Relaxed structures from a DFT study of the aqueous cleavage of the Si-F bond of Si(OSiH3)(OH)2-F (a cluster model of fluorinated SiO2) by water (helped by HF); 3 further explicit waters

They can include metastable forms and fragments. Learned potentials proposed many of the starting structures.

The reactants' complex (2 F, 14 H, 7 O and 2 Si atoms, singlet), relaxed in B3LYP-D4 in a continuum of water:
25
pbc="F F F"
O 0.431 -1.74 0.526
Si -0.857 -0.871 0.99
O -0.619 0.735 0.919
O -2.202 -1.236 0.195
Si -3.519 -0.956 -0.757
F -1.081 -1.306 2.522
O 1.974 1.418 1.028
F 1.412 -1.212 -1.797
O 1.671 1.119 -1.635
O -0.825 2.062 -1.568
O 2.836 -1.012 1.847
H 0.803 -1.597 -0.392
H 0.31 1.074 1.048
H -4.599 -0.364 0.065
H -3.148 -0.027 -1.85
H -3.958 -2.253 -1.318
H 1.55 -0.079 -1.739
H 2.41 0.618 1.425
H 2.03 -1.434 1.482
H 0.752 1.506 -1.735
H 1.905 1.293 -0.683
H -0.969 1.648 -0.69
H -1.448 1.613 -2.162
H 2.808 -1.193 2.799
H 2.336 2.195 1.48

The products' complex (2 F, 14 H, 7 O and 2 Si atoms, singlet), relaxed in B3LYP-D4 in a continuum of water:
25
pbc="F F F"
O 1.858 0.316 -0.179
Si 0.867 -0.915 -0.573
O -0.055 -1.419 0.664
O 1.771 -2.133 -1.128
Si 3.154 -3.027 -1.041
F 0.641 2.368 1.01
O -2.14 1.206 -1.218
F -0.823 3.249 -0.511
O -0.195 -0.476 -1.772
O -3.163 0.408 0.945
O -0.839 0.564 2.333
H 1.467 1.115 0.253
H -0.342 -0.757 1.344
H 4.324 -2.164 -1.328
H 3.287 -3.614 0.314
H 3.058 -4.103 -2.052
H -1.643 2.057 -0.977
H -2.604 0.873 -0.339
H -0.098 2.843 0.234
H 0.164 -0.262 -2.649
H -1.434 0.528 -1.462
H -3.856 1.006 1.266
H -2.407 0.499 1.58
H -0.294 1.315 1.997
H -0.698 0.522 3.29

An intermediate (2 F, 14 H, 7 O and 2 Si atoms, singlet), relaxed in B3LYP-D4 in a continuum of water:
25
pbc="F F F"
O 1.197 0.697 0.112
Si -0.304 0.669 0.891
O -1.696 1.118 0.06
O -0.432 0.124 2.454
Si -0.389 0.839 3.939
F -0.061 2.295 1.426
O 1.11 0.116 -2.424
F 1.158 -2.653 0.105
O -1.418 0.508 -2.625
O 1.694 -2.365 -2.488
O -0.492 -0.976 0.224
H 1.701 1.511 0.264
H -1.958 2.04 0.199
H 0.922 1.485 4.191
H -0.595 -0.236 4.939
H -1.468 1.846 4.087
H 1.227 0.344 -1.44
H 0.108 0.26 -2.606
H 1.074 -2.901 -3.008
H -1.629 0.763 -1.693
H -1.657 1.277 -3.166
H 1.322 -0.893 -2.514
H 1.521 -2.602 -1.543
H -1.341 -1.395 0.425
H 0.405 -1.869 0.192

An intermediate (2 F, 14 H, 7 O and 2 Si atoms, singlet), relaxed in B3LYP-D4 in a continuum of water:
25
pbc="F F F"
O -0.58 0.453 1.268
Si 1.067 0.179 1.077
O 2.122 1.458 0.991
O 1.551 -1.366 0.744
Si 1.991 -2.685 1.627
F 1.288 -0.007 2.765
O 0.842 0.41 -0.753
F -2.791 2.087 -1.71
O -0.108 2.715 -1.547
O -2.548 0.025 -0.461
O -0.656 -1.421 -1.907
H -0.88 0.422 2.189
H 2.487 1.722 1.848
H 3.228 -2.421 2.401
H 2.246 -3.785 0.667
H 0.908 -3.09 2.555
H 0.323 -0.306 -1.235
H 0.496 1.304 -1.07
H -2.734 1.223 -1.179
H 0.241 2.998 -2.406
H -1.071 2.589 -1.686
H -3.346 -0.275 0.002
H -1.846 0.179 0.237
H -1.501 -1.075 -1.546
H -0.731 -1.33 -2.87
